Relaxed surfaces of SiCu2S3 (Cc)

Miller indices refer to the conventional cell with roughly a = 6.3 Å, b = 11.2 Å, c = 6.3 Å, beta = 107.5°. A slab's termination, or an adsorbate's site, needn't be the most stable one. Unless it was free, the lattice is the bulk crystal's, which may come from another functional.

A (010) slab with H added as an adsorbate (8 Cu, 1 H, 12 S and 4 Si atoms, net moment 0.6 μB), relaxed in RPBE with the first 16 atoms held:
25
Lattice="6.4193 0 0 -2.0033 6.1138 0 0 0 23.7653" pbc="T T F"
S 3.39 2.303 5.638
S -1.016 5.205 5.725
Cu 2.839 0.229 6.422
Si 5.023 3.296 6.548
S 0.152 2.287 7.592
Cu 2.541 3.033 7.646
Cu 4.435 6.036 7.649
S 2.224 5.356 7.967
Cu 5.398 2.908 9.457
Si 3.347 0.06 9.721
S 3.215 2.187 9.762
S -0.784 5.364 9.755
Si 0.137 0.06 11.545
S 0.005 2.187 11.504
S 2.425 5.364 11.51
Cu 2.188 2.908 11.808
S -1.036 5.317 13.342
Cu 5.441 2.962 13.569
S 3.21 2.292 13.691
Cu 3.005 0.039 14.006
Cu 6.041 0.187 14.959
Si 2.131 3.038 15.449
S 0.085 2.353 15.517
S 2.17 5.19 15.658
H 2.86 2.473 16.616

A (010) slab (8 Cu, 12 S and 4 Si atoms), relaxed in RPBE with the first 16 atoms held:
24
Lattice="6.4193 0 0 -2.0033 6.1138 0 0 0 23.7653" pbc="T T F"
S 3.39 2.303 5.638
S -1.016 5.205 5.725
Cu 2.839 0.229 6.422
Si 5.023 3.296 6.548
S 0.152 2.287 7.592
Cu 2.541 3.033 7.646
Cu 4.435 6.036 7.649
S 2.224 5.356 7.967
Cu 5.398 2.908 9.457
Si 3.347 0.06 9.721
S 3.215 2.187 9.762
S -0.784 5.364 9.755
Si 0.137 0.06 11.545
S 0.005 2.187 11.504
S 2.425 5.364 11.51
Cu 2.188 2.908 11.808
S -0.999 5.353 13.303
Cu -0.657 3.025 13.621
Cu 1.206 6.034 13.624
S 3.355 2.287 13.679
Si 1.813 3.303 14.724
Cu 6.05 0.244 14.855
S 2.193 5.214 15.543
S 0.18 2.315 15.64
